Relaxed structures from a DFT study of these cases:
- Al on Ga's site with added H near the interface of amorphous HfO2 on amorphous InGa3Zn2O8
- Al on Ga's site near the interface of amorphous HfO2 on amorphous InGa3Zn2O8

They can include metastable forms and reference structures, such as a clean host or a free molecule. Learned potentials proposed many of the starting structures, and made any amorphous part.

A periodic cell (Ga30HHf40In10O160Zn20, charge +1), relaxed in r2SCAN:
261
Lattice="11 0 0 0 11 0 0 0 25.96" pbc="T T T"
O 6.233 8.412 0.024
Ga 0.859 4.835 0.156
O 0.631 1.325 0.398
Ga 1.791 9.375 0.554
O 4.263 0.016 0.688
O 4.51 5.746 0.741
O 0.407 8.158 0.875
O 3.426 8.465 0.895
Zn 4.784 1.897 1.019
O 10.257 5.848 0.951
In 9.743 2.399 1.062
O 7.706 9.963 1.312
O 1.821 5.532 1.633
Zn 7.285 0.832 1.695
O 7.164 5.817 1.692
Zn 7.041 7.99 1.778
In 9.798 9.786 1.787
O 1.102 10.383 1.98
Ga 1.421 1.292 2.124
O 6.295 2.63 2.126
Zn 5.684 4.562 2.05
Ga 4.49 9.765 2.079
Ga 0.518 6.788 2.244
O 3.186 2.039 2.284
O 0.632 3.082 2.33
In 3.484 6.771 2.426
O 8.952 7.762 2.36
O 9.355 0.864 2.483
Ga 8.862 5.72 2.501
O 9.039 3.76 2.696
Zn 2.557 3.894 2.662
O 5.231 8.078 2.857
O 5.757 0.068 2.997
O 1.745 7.846 3.105
O 4.215 4.888 3.353
O 3.367 10.117 3.52
Zn 7.559 2.805 3.632
O 10.612 5.857 3.572
Zn 4.015 0.935 3.733
Ga 10.784 4.036 3.665
Ga 1.532 9.619 3.745
O 10.332 9.602 3.924
O 1.159 0.867 4.036
O 8.195 6.034 4.305
In 10.066 0.676 4.531
In 9.07 7.945 4.517
Ga 6.736 10.635 4.475
O 1.969 4.119 4.632
Ga 5.446 7.871 4.717
O 7.1 8.869 4.689
O 7.995 0.997 4.92
O 3.445 6.904 4.852
O 10.407 2.933 5.094
O 6.575 3.558 5.07
Ga 3.518 5.089 5.148
O 3.699 1.773 5.494
In 1.612 2.243 5.545
Ga 7.215 5.18 5.546
O 1.578 9.243 5.572
O 5.849 6.379 5.693
O 5.874 0.181 6.003
Ga 2.751 8.012 6.139
H 3.592 1.056 6.201
Zn 5.115 2.996 6.247
O 4.594 8.623 6.354
O 10.711 0.336 6.538
O 9.705 7.964 6.478
Zn 0.024 9.37 6.705
Ga 7.436 1.079 6.781
O 4.025 4.505 6.841
Ga 10.285 3.516 6.876
O 10.509 5.265 7.235
Ga 4.814 10.263 7.194
O 3.185 0.054 7.348
O 7.942 5.164 7.261
O 0.923 2.794 7.386
Zn 5.672 7.161 7.421
O 6.293 2.293 7.589
O 9.016 2.344 7.564
Ga 9.101 6.653 7.631
O 2.046 7.412 7.714
O 8.3 10.754 7.798
Ga 9.912 0.647 8.19
O 7.41 7.625 8.226
Zn 0.91 5.898 8.302
O 0.438 9.833 8.648
In 7.64 3.609 8.712
O 5.84 10.377 8.679
Ga 4.158 4.675 8.836
Ga 2.249 10.403 8.788
O 4.543 6.652 8.895
Ga 7.483 9.393 8.886
Zn 1.782 2.621 9.014
O 3.764 2.861 9.13
Zn 5.443 1.525 9.2
O 10.211 6.912 9.222
Ga 2.856 7.416 9.446
O 3.476 9.201 9.518
O 5.98 4.627 9.589
O 2.369 5.458 9.593
O 1.956 0.78 9.935
O 9.909 1.014 10.018
Ga 10.761 8.708 10.01
O 7.159 2.047 10.107
O 8.97 9.319 10.134
In 6.316 6.631 10.227
O 8.865 4.164 10.434
O 6.439 8.797 10.509
O 1.364 7.829 10.603
Ga 9.565 5.874 10.686
Ga 4.874 9.876 10.663
O 4.822 0.699 10.793
O 1.15 3.132 10.765
Ga 8.312 0.924 11.007
Zn 0.501 0.437 11.111
In 3.297 1.991 11.218
O 8.153 6.848 11.199
Ga 1.852 4.8 11.418
Zn 7.247 3.463 11.582
O 3.56 4.027 11.662
O 10.984 5.313 11.686
Ga 7.971 8.791 11.702
O 0.105 9.602 11.846
O 5.063 6.679 11.888
In 10.287 3.136 12.018
O 7.7 10.671 12.203
O 4.504 9.354 12.373
O 8.368 2.09 12.5
Ga 4.731 5.054 12.543
Ga 1.149 8.035 12.496
O 10.988 1.275 12.795
O 2.115 6.312 12.823
O 2.809 0.929 12.933
O 6.25 4.136 12.984
Zn 5.693 8.065 13.193
O 1.289 3.711 13.332
O 10.593 7.402 13.397
O 7.598 8.241 13.396
Zn 10.38 10.411 13.454
Zn 3.461 10.212 13.628
O 9.71 4.189 13.811
Hf 0.253 5.514 13.872
Hf 7.413 0.793 14.082
Hf 1.549 1.922 14.104
O 2.108 8.612 14.063
O 4.297 5.224 14.387
Zn 8.927 7.44 14.539
O 5.721 2.018 14.699
Hf 3.183 6.915 14.711
O 8.93 10.671 14.723
Hf 5.753 4.01 15.047
O 4.921 7.936 14.97
O 0.545 10.812 15.044
O 8.454 2.128 15.335
O 6.126 10.607 15.262
O 1.662 5.662 15.37
O 3.016 2.42 15.498
O 3.309 10.558 15.527
O 7.342 5.055 15.6
O 10.076 5.947 15.615
O 0.371 2.215 15.75
Hf 9.145 4.074 15.812
Hf 9.935 0.847 16.1
Hf 4.596 0.98 16.103
Hf 1.566 9.461 16.145
O 7.95 7.866 16.163
Hf 6.169 8.854 16.417
O 2.699 7.668 16.602
O 10.993 8.11 16.698
O 5.407 3.949 17.031
Hf 1.822 2.992 17.146
O 10.96 4.125 17.068
Hf 0.687 6.209 17.079
O 10.124 10.381 17.492
O 5.945 1.208 17.602
O 5.478 7.183 17.553
O 8.444 4.271 17.73
Hf 9.136 8.492 17.734
Hf 6.854 5.626 17.797
O 9.514 1.834 17.878
O 3.493 1.874 17.888
O 4.943 9.712 17.919
O 7.497 9.702 17.885
O 2.147 10.091 17.892
O 2.187 4.822 18.018
Hf 3.687 8.078 18.426
O 1.04 1.784 18.561
O 8.24 6.846 18.689
Hf 5.272 2.841 18.79
Hf 10.053 3.647 18.903
O 10.755 5.766 18.915
O 1.655 7.512 18.987
Hf 10.062 0.415 19.243
Hf 6.399 10.932 19.194
Hf 2.67 0.497 19.306
O 6.084 4.764 19.424
O 10.134 8.438 19.542
O 3.838 6.455 19.67
O 6.91 2.095 19.79
Hf 1.781 5.617 19.917
O 4.625 0.93 19.988
O 3.252 9.419 20.091
O 8.349 10.804 20.109
O 0.765 10.791 20.181
O 0.731 3.897 20.334
O 8.868 4.53 20.293
O 4.18 3.442 20.424
Hf 9.46 6.51 20.445
O 9.854 2.078 20.453
Hf 0.967 8.773 20.5
O 6.123 9.737 20.906
O 2.365 1.587 21.134
Hf 4.741 5.323 21.163
Hf 7.599 3.258 21.267
O 0.402 6.793 21.276
O 8.044 7.686 21.323
Hf 0.561 2.272 21.51
O 2.659 5.593 21.747
Hf 8.072 9.634 21.789
Hf 4.365 9.047 21.854
O 10.243 9.46 21.927
Hf 4.212 2.001 21.977
O 6.635 4.905 21.984
O 5.277 7.178 22.018
O 2.275 8.443 22.148
O 6.223 2.14 22.511
O 9.129 5.737 22.524
O 4.245 10.962 22.53
O 8.7 2.785 22.916
O 4.236 3.959 22.896
Hf 7.216 6.685 22.944
O 0.498 3.449 23.126
Hf 1.624 6.768 23.061
O 0.414 0.922 23.227
O 7.112 8.733 23.46
O 8.636 10.759 23.477
Hf 10.632 10.147 23.719
Hf 9.679 4.327 23.819
O 3.173 1.711 24.02
O 0.337 8.213 23.983
O 4.241 8.922 24.015
Hf 7.096 2.215 24.398
O 3.074 6.338 24.419
O 0.29 5.785 24.508
O 5.768 5.958 24.462
Hf 3.93 10.863 24.56
O 6.073 0.325 24.724
Hf 1.279 2.142 24.656
Hf 4.126 4.468 24.768
O 8.397 6.73 24.773
O 8.031 3.968 25.01
O 1.922 10.328 24.969
Hf 7.476 9.927 25.12
Hf 4.606 7.45 25.333
O 5.421 3.013 25.429
Hf 10.169 7.354 25.374
O 10.661 3.484 25.519
O 2.324 3.794 25.485
O 9.574 9.43 25.482
Zn 7.198 5.506 25.779
O 8.219 1.329 25.895

A periodic cell (Ga30HHf40In10O160Zn20, charge +1), relaxed in r2SCAN:
261
Lattice="11 0 0 0 11 0 0 0 25.96" pbc="T T T"
O 6.244 8.415 0.012
Ga 0.858 4.85 0.178
O 0.625 1.336 0.378
Ga 1.794 9.377 0.544
O 4.5 5.745 0.744
O 4.266 10.996 0.664
O 10.269 5.849 0.941
O 0.453 8.129 0.864
O 3.418 8.459 0.912
Zn 4.773 1.891 0.982
In 9.743 2.44 1.084
O 7.704 9.96 1.307
Zn 7.287 0.849 1.697
O 1.815 5.528 1.668
O 7.168 5.86 1.698
Zn 7.067 7.974 1.763
In 9.796 9.796 1.8
O 1.067 10.39 1.95
Zn 5.687 4.579 2.043
Ga 1.412 1.303 2.115
O 6.214 2.632 2.15
Ga 4.488 9.776 2.084
O 3.163 2.036 2.183
Ga 0.497 6.793 2.267
O 9 7.776 2.345
O 0.595 3.044 2.367
O 9.347 0.851 2.452
Ga 8.883 5.632 2.515
In 3.458 6.767 2.452
O 8.918 3.74 2.55
Zn 2.611 3.85 2.681
O 5.221 8.076 2.851
O 5.771 0.06 2.964
O 1.706 7.859 3.171
O 4.227 4.889 3.377
O 3.357 10.166 3.499
Zn 7.555 2.89 3.598
O 10.577 5.819 3.559
Zn 4.052 1.018 3.7
Ga 1.512 9.67 3.728
Ga 0.132 4.078 3.856
O 10.318 9.632 3.976
O 1.171 0.774 4.065
O 8.159 6.047 4.291
Ga 6.747 10.646 4.443
In 10.083 0.786 4.471
In 9.053 7.949 4.487
O 1.865 4.254 4.566
Ga 5.445 7.87 4.693
O 7.09 8.885 4.709
O 8.028 0.961 4.912
O 3.458 6.886 4.875
O 10.213 2.964 5.004
Ga 3.431 5.037 5.143
O 6.673 3.521 5.151
O 3.672 1.986 5.273
Ga 7.209 5.197 5.559
O 1.637 9.366 5.61
O 5.878 6.434 5.728
O 5.861 0.286 5.934
In 1.872 1.27 5.997
Zn 5.095 2.9 6.112
Ga 2.743 8.026 6.099
O 4.554 8.711 6.307
O 9.727 7.909 6.458
O 10.801 0.336 6.552
Ga 7.462 1.154 6.718
Zn 0.009 9.323 6.668
Ga 10.381 3.421 6.761
O 4.06 4.508 6.82
Ga 4.727 10.405 7.042
O 1 2.677 7.304
O 7.931 5.182 7.282
O 10.519 5.157 7.277
O 3.066 0.13 7.425
Zn 5.666 7.306 7.394
O 9.035 2.327 7.545
O 6.253 2.282 7.617
Ga 9.116 6.611 7.616
O 2.024 7.437 7.69
O 8.281 10.783 7.782
Ga 9.9 0.638 8.185
Zn 0.918 5.898 8.247
O 7.414 7.631 8.23
H 3.691 2.417 8.268
O 5.78 10.309 8.541
O 0.408 9.809 8.649
In 7.627 3.617 8.686
Ga 4.155 4.797 8.709
Ga 7.47 9.398 8.839
O 4.532 6.742 8.858
Ga 2.191 10.38 8.878
Zn 1.392 2.656 9.085
O 3.539 2.962 9.053
Zn 5.763 1.227 9.188
O 10.203 6.897 9.208
Ga 2.822 7.43 9.431
O 5.909 4.633 9.518
O 2.381 5.482 9.568
O 3.421 9.211 9.59
O 1.895 0.821 9.947
O 9.961 1.015 10.015
Ga 10.72 8.683 10.001
O 7.247 2.025 10.119
O 8.948 9.346 10.12
In 6.314 6.638 10.171
O 8.827 4.174 10.428
O 6.421 8.842 10.475
O 1.331 7.82 10.6
O 4.758 0.685 10.669
Ga 9.55 5.867 10.679
Ga 4.835 9.846 10.7
O 1.124 3.16 10.833
Ga 8.395 0.912 11.041
Zn 0.496 0.393 11.17
In 3.269 1.981 11.191
O 8.139 6.866 11.16
Ga 1.856 4.851 11.411
Zn 7.297 3.464 11.606
O 3.554 4.012 11.593
O 10.968 5.319 11.691
Ga 7.949 8.804 11.684
O 5.078 6.669 11.854
O 0.069 9.58 11.856
In 10.302 3.137 12.097
O 7.704 10.679 12.212
O 4.556 9.375 12.42
O 8.404 2.089 12.518
Ga 4.732 5.035 12.499
Ga 1.135 8.026 12.494
O 10.995 1.255 12.828
O 2.111 6.297 12.799
O 2.82 0.913 12.906
O 6.224 4.094 12.964
Zn 5.711 8.019 13.202
O 1.272 3.69 13.369
O 10.598 7.402 13.416
O 7.611 8.231 13.377
Zn 10.374 10.375 13.49
Zn 3.464 10.2 13.656
O 9.685 4.215 13.821
Hf 0.247 5.514 13.889
O 2.122 8.601 14.038
Hf 7.417 0.785 14.111
Hf 1.582 1.899 14.129
O 4.284 5.224 14.337
Zn 8.925 7.443 14.551
O 5.737 2.014 14.716
Hf 3.187 6.92 14.713
O 8.927 10.656 14.751
O 4.93 7.922 14.97
O 0.549 10.792 15.045
Hf 5.719 4.006 15.053
O 8.474 2.124 15.339
O 6.126 10.601 15.266
O 1.663 5.677 15.368
O 3.05 2.437 15.494
O 3.292 10.575 15.534
O 7.316 5.048 15.588
O 10.068 5.947 15.623
O 0.413 2.183 15.772
Hf 9.121 4.081 15.827
Hf 9.949 0.845 16.116
Hf 4.607 0.975 16.126
O 7.948 7.867 16.167
Hf 1.56 9.453 16.173
Hf 6.168 8.855 16.437
O 2.711 7.681 16.598
O 10.992 8.104 16.703
O 5.386 3.951 17.029
O 10.955 4.117 17.059
Hf 0.681 6.202 17.091
Hf 1.834 2.992 17.159
O 10.134 10.379 17.501
O 5.96 1.214 17.608
O 5.474 7.19 17.56
O 8.432 4.274 17.73
Hf 9.135 8.491 17.748
Hf 6.846 5.633 17.808
O 9.52 1.833 17.881
O 3.499 1.867 17.887
O 4.934 9.727 17.908
O 7.494 9.7 17.895
O 2.14 10.096 17.902
O 2.182 4.83 18.014
Hf 3.682 8.085 18.442
O 1.05 1.79 18.568
O 8.233 6.848 18.692
Hf 5.276 2.844 18.803
Hf 10.058 3.649 18.911
O 10.746 5.767 18.911
O 1.653 7.516 18.984
Hf 6.409 10.944 19.215
Hf 10.068 0.417 19.257
Hf 2.678 0.502 19.324
O 6.078 4.769 19.422
O 10.132 8.44 19.547
O 3.834 6.458 19.674
O 6.919 2.1 19.793
Hf 1.781 5.625 19.928
O 4.633 0.937 19.987
O 3.259 9.426 20.091
O 8.356 10.809 20.116
O 0.772 10.794 20.186
O 0.732 3.902 20.323
O 8.864 4.531 20.284
O 4.183 3.445 20.43
O 9.861 2.083 20.454
Hf 9.457 6.508 20.458
Hf 0.963 8.776 20.515
O 6.13 9.745 20.914
O 2.37 1.599 21.132
Hf 4.74 5.327 21.18
Hf 7.604 3.261 21.282
O 0.405 6.792 21.272
O 8.047 7.691 21.324
Hf 0.563 2.28 21.521
O 2.658 5.594 21.75
Hf 8.087 9.636 21.805
Hf 4.369 9.049 21.866
O 10.258 9.467 21.931
Hf 4.212 2.013 21.999
O 6.637 4.91 21.984
O 5.282 7.182 22.018
O 2.279 8.442 22.143
O 6.225 2.145 22.504
O 9.131 5.739 22.507
O 4.239 10.968 22.523
O 8.708 2.795 22.919
O 4.241 3.974 22.9
Hf 7.221 6.69 22.955
O 0.494 3.47 23.116
Hf 1.627 6.769 23.076
O 0.423 0.936 23.224
O 7.134 8.736 23.466
O 8.654 10.764 23.483
Hf 10.652 10.156 23.734
Hf 9.678 4.349 23.834
O 3.175 1.722 24.016
O 0.341 8.215 23.98
O 4.248 8.924 24.016
Hf 7.102 2.216 24.402
O 3.085 6.352 24.414
O 0.296 5.793 24.504
O 5.775 5.969 24.471
Hf 3.925 10.866 24.556
O 6.069 0.326 24.704
Hf 1.274 2.17 24.661
Hf 4.133 4.481 24.781
O 8.419 6.704 24.762
O 8.026 3.973 25.006
O 1.914 10.319 24.951
Hf 7.483 9.948 25.133
O 5.427 3.017 25.411
Hf 10.179 7.361 25.386
Hf 4.61 7.459 25.355
O 10.669 3.497 25.514
O 2.324 3.819 25.48
O 9.591 9.432 25.488
Zn 7.21 5.508 25.794
O 8.207 1.324 25.892

A periodic cell (Ga30HHf40In10O160Zn20, charge -1), relaxed in r2SCAN:
261
Lattice="11 0 0 0 11 0 0 0 25.96" pbc="T T T"
O 6.288 8.379 0.006
Ga 0.867 4.828 0.193
O 0.64 1.328 0.37
Ga 1.82 9.35 0.552
O 4.525 5.728 0.727
O 4.291 10.981 0.658
O 0.51 8.073 0.823
O 10.285 5.825 0.937
O 3.455 8.447 0.904
Zn 4.793 1.879 0.991
In 9.741 2.441 1.087
O 7.703 9.963 1.308
Zn 7.297 0.852 1.713
O 1.85 5.522 1.653
O 7.185 5.862 1.706
Zn 7.083 7.972 1.79
In 9.799 9.805 1.809
O 1.058 10.37 1.924
Ga 1.418 1.303 2.12
O 6.25 2.611 2.135
Zn 5.74 4.561 2.096
Ga 4.512 9.771 2.091
O 3.177 2.035 2.162
O 0.601 3.057 2.342
Ga 0.527 6.78 2.257
O 9.026 7.774 2.325
O 9.344 0.861 2.457
O 8.896 3.733 2.531
Ga 8.901 5.621 2.533
In 3.484 6.765 2.474
Zn 2.666 3.853 2.67
O 5.243 8.083 2.854
O 5.774 0.061 2.981
O 1.727 7.862 3.142
O 4.273 4.905 3.37
O 10.602 5.812 3.543
O 3.354 10.154 3.474
Zn 7.588 2.865 3.642
Zn 4.035 1 3.707
Ga 1.505 9.672 3.73
Ga 0.189 4.083 3.859
O 10.33 9.638 3.941
O 1.206 0.787 4.024
O 8.193 6.057 4.296
In 10.108 0.813 4.481
O 1.929 4.309 4.496
In 9.078 7.961 4.489
Ga 6.755 10.674 4.471
Ga 5.459 7.908 4.715
O 7.117 8.905 4.667
O 8.034 0.995 4.936
O 3.486 6.9 4.865
O 10.227 3.005 4.99
O 6.605 3.588 5.077
Ga 3.489 5.046 5.165
O 3.701 1.953 5.274
Ga 7.22 5.209 5.563
O 1.616 9.322 5.588
O 5.91 6.468 5.719
O 5.904 0.237 5.997
In 1.885 1.293 6.033
Ga 2.756 8.029 6.11
Zn 5.094 2.88 6.16
O 4.571 8.714 6.332
O 10.836 0.395 6.454
O 9.73 7.963 6.457
Zn 10.998 9.41 6.691
Ga 7.508 1.097 6.791
Ga 10.496 3.459 6.755
O 4.129 4.523 6.826
O 1.248 2.988 7.12
Ga 4.737 10.397 7.125
O 10.506 5.223 7.228
O 7.905 5.237 7.299
O 3.031 0.052 7.433
Zn 5.664 7.257 7.421
O 6.352 2.324 7.562
O 9.139 2.415 7.575
Ga 9.122 6.656 7.613
O 2.073 7.377 7.68
O 8.431 10.851 7.869
Zn 0.956 5.84 8.208
O 7.419 7.701 8.214
Ga 10.039 0.823 8.311
H 0.512 1.301 8.627
O 5.838 10.437 8.587
In 7.691 3.622 8.676
O 0.446 9.731 8.652
Ga 4.189 4.626 8.771
Zn 1.707 2.583 8.941
O 4.554 6.626 8.87
Ga 7.497 9.464 8.86
Ga 2.204 10.319 8.932
O 3.738 2.81 9.111
Zn 5.463 1.521 9.159
O 10.201 6.894 9.218
Ga 2.859 7.37 9.427
O 3.527 9.141 9.504
O 5.994 4.605 9.602
O 2.364 5.434 9.565
Ga 10.732 8.665 10.007
O 7.126 2.086 10.104
O 2.058 0.581 10.211
In 6.315 6.642 10.174
O 8.957 9.321 10.16
O 9.785 1.076 10.271
O 8.848 4.153 10.465
O 6.424 8.832 10.479
O 1.373 7.838 10.598
O 1.138 3.08 10.723
Ga 9.559 5.862 10.675
Ga 4.853 9.869 10.685
O 4.898 0.688 10.797
Ga 8.155 0.923 11.088
Zn 0.43 0.431 11.151
In 3.339 1.971 11.188
O 8.138 6.836 11.178
Ga 1.836 4.752 11.371
Zn 7.171 3.495 11.55
O 3.562 4.026 11.618
O 10.986 5.282 11.66
Ga 7.944 8.782 11.69
In 10.226 3.054 11.938
O 5.08 6.689 11.862
O 0.072 9.577 11.874
O 7.594 10.644 12.264
O 4.458 9.338 12.388
Ga 4.705 5.073 12.512
Ga 1.146 8.038 12.488
O 8.243 2.098 12.573
O 2.113 6.335 12.814
O 0.022 1.298 12.891
O 2.936 1.022 13.011
O 6.199 4.131 12.995
Zn 5.677 8.061 13.19
O 1.37 3.764 13.289
O 10.581 7.377 13.375
O 7.585 8.209 13.382
Zn 10.366 10.39 13.475
Zn 3.448 10.236 13.644
O 9.76 4.117 13.788
Hf 0.252 5.497 13.831
Hf 7.4 0.802 14.107
Hf 1.618 2.012 14.08
O 2.096 8.622 14.073
O 4.253 5.236 14.357
Zn 8.93 7.451 14.527
O 5.735 2.017 14.732
Hf 3.159 6.923 14.697
O 8.902 10.661 14.741
Hf 5.672 4.002 15.046
O 4.908 7.932 14.973
O 0.462 10.678 15.087
O 1.642 5.664 15.346
O 6.087 10.596 15.287
O 8.495 2.119 15.36
O 3.092 2.51 15.52
O 3.262 10.593 15.545
O 7.285 5.039 15.576
O 10.05 5.936 15.577
O 0.502 2.09 15.784
Hf 9.094 4.087 15.768
Hf 9.957 0.819 16.103
Hf 4.593 0.976 16.12
O 7.948 7.873 16.154
Hf 1.562 9.43 16.163
Hf 6.157 8.842 16.424
O 2.694 7.644 16.609
O 10.977 8.077 16.72
O 5.397 3.937 17.049
O 10.941 4.08 17.012
Hf 0.659 6.171 17.053
Hf 1.841 2.965 17.162
O 10.088 10.363 17.52
O 5.945 1.188 17.619
O 5.47 7.163 17.552
O 8.432 4.256 17.699
Hf 9.125 8.474 17.745
Hf 6.833 5.601 17.8
O 3.49 1.84 17.9
O 9.531 1.812 17.887
O 4.927 9.691 17.927
O 7.473 9.671 17.91
O 2.133 10.072 17.915
O 2.163 4.814 18.004
Hf 3.677 8.061 18.435
O 1.044 1.771 18.597
O 8.226 6.824 18.68
Hf 5.276 2.82 18.808
Hf 10.047 3.629 18.875
O 10.742 5.743 18.887
O 1.653 7.503 19.001
Hf 6.401 10.915 19.218
Hf 10.068 0.406 19.261
Hf 2.667 0.476 19.33
O 6.074 4.749 19.428
O 10.128 8.414 19.551
O 3.833 6.429 19.669
O 6.918 2.078 19.794
Hf 1.775 5.61 19.913
O 4.626 0.914 19.999
O 3.258 9.402 20.101
O 8.354 10.789 20.122
O 8.848 4.508 20.247
O 0.768 10.771 20.197
O 0.717 3.893 20.317
O 4.176 3.423 20.43
Hf 9.457 6.481 20.434
O 9.838 2.075 20.466
Hf 0.961 8.752 20.516
O 6.134 9.726 20.934
O 2.36 1.589 21.143
Hf 4.74 5.302 21.176
Hf 7.623 3.235 21.278
O 0.403 6.768 21.267
O 8.049 7.667 21.311
Hf 0.551 2.283 21.517
O 2.654 5.568 21.741
Hf 8.098 9.61 21.807
Hf 4.367 9.027 21.868
O 10.259 9.449 21.934
Hf 4.209 1.992 22
O 6.641 4.88 21.978
O 5.29 7.16 22.011
O 2.28 8.418 22.152
O 6.228 2.121 22.496
O 9.136 5.698 22.462
O 4.225 10.946 22.521
O 8.703 2.794 22.938
O 4.245 3.958 22.901
Hf 7.236 6.656 22.94
O 0.475 3.464 23.115
Hf 1.631 6.738 23.073
O 0.422 0.92 23.225
O 7.19 8.691 23.485
O 8.664 10.748 23.483
Hf 10.658 10.136 23.737
Hf 9.656 4.367 23.863
O 3.171 1.701 24.016
O 0.329 8.188 23.962
O 4.278 8.908 24.016
Hf 7.108 2.189 24.398
O 3.107 6.346 24.399
O 0.312 5.773 24.505
O 5.798 5.949 24.459
Hf 3.925 10.847 24.557
O 6.073 0.299 24.682
Hf 1.27 2.165 24.654
O 8.474 6.576 24.725
Hf 4.146 4.468 24.788
O 1.926 10.28 24.946
O 8.023 3.93 25.044
Hf 7.494 9.943 25.144
O 5.428 2.988 25.396
Hf 10.192 7.34 25.39
Hf 4.636 7.44 25.361
O 10.672 3.483 25.511
O 2.33 3.81 25.466
O 9.598 9.403 25.495
Zn 7.205 5.481 25.81
O 8.217 1.28 25.874
